Relaxed surfaces of Mg7Ga (P-6m2)

Miller indices refer to the conventional cell with roughly a = 6.3 Å, c = 5.0 Å. A slab's termination, or an adsorbate's site, needn't be the most stable one. Unless it was free, the lattice is the bulk crystal's, which may come from another functional.

A (0001) slab (2 Ga and 14 Mg atoms), relaxed in RPBE with the first 8 atoms held:
16
Lattice="6.3572 0 0 -3.1786 5.5055 0 0 0 22.0946" pbc="T T F"
Mg 0 0 5.8
Mg -1.563 2.768 5.904
Mg 1.563 2.768 5.904
Mg 0 5.475 5.904
Mg 1.585 0.915 8.502
Mg 4.772 0.915 8.502
Ga 0 3.67 8.502
Mg 3.179 3.676 8.502
Mg -1.564 2.768 11.046
Mg 1.564 2.768 11.046
Mg 0 5.476 11.046
Mg 0 0 11.088
Ga 0 3.67 13.555
Mg 1.589 0.917 13.723
Mg 4.768 0.917 13.723
Mg 3.179 3.671 13.723

A (0001) slab with H added as an adsorbate (2 Ga, 1 H and 14 Mg atoms), relaxed in RPBE with the first 8 atoms held:
17
Lattice="6.3572 0 0 -3.1786 5.5055 0 0 0 22.0946" pbc="T T F"
Mg 0 0 5.8
Mg -1.563 2.768 5.904
Mg 1.563 2.768 5.904
Mg 0 5.475 5.904
Mg 1.585 0.915 8.502
Mg 4.772 0.915 8.502
Ga 0 3.67 8.502
Mg 3.179 3.676 8.502
Mg 0 0 11.128
Mg -1.571 2.763 11.107
Mg 1.571 2.763 11.107
Mg 0 5.484 11.107
Ga 0 3.67 13.501
Mg 1.591 0.918 13.759
Mg 4.766 0.918 13.759
Mg 3.179 3.669 13.759
H 3.179 1.835 14.601

A (0001) slab with H added as an adsorbate (2 Ga, 1 H and 14 Mg atoms), relaxed in RPBE with the first 8 atoms held:
17
Lattice="6.3572 0 0 -3.1786 5.5055 0 0 0 22.0946" pbc="T T F"
Mg 1.586 0.916 5.836
Mg 4.771 0.916 5.836
Mg 3.179 3.674 5.836
Ga 0 3.67 6.011
Mg 0 0 8.502
Mg -1.572 2.763 8.502
Mg 1.572 2.763 8.502
Mg 0 5.485 8.502
Mg 1.566 0.938 11.106
Mg 4.791 0.938 11.106
Ga 0 3.665 11.133
Mg 3.179 3.697 11.098
Mg 3.179 0.013 13.575
Mg -1.565 2.81 13.669
Mg 1.565 2.81 13.669
Mg 0 0.053 13.789
H 0 1.94 14.58

A (0001) slab with H added as an adsorbate (2 Ga, 1 H and 14 Mg atoms), relaxed in RPBE with the first 8 atoms held:
17
Lattice="6.3572 0 0 -3.1786 5.5055 0 0 0 22.0946" pbc="T T F"
Mg 0 0 5.8
Mg -1.563 2.768 5.904
Mg 1.563 2.768 5.904
Mg 0 5.475 5.904
Mg 1.585 0.915 8.502
Mg 4.772 0.915 8.502
Ga 0 3.67 8.502
Mg 3.179 3.676 8.502
Mg 0 0 11.068
Mg -1.561 2.769 11.112
Mg 1.561 2.769 11.112
Mg 0 5.472 11.112
Ga 0 3.67 13.54
Mg 1.61 0.93 13.752
Mg 4.747 0.93 13.752
Mg 3.179 3.646 13.752
H 0 0 14.505
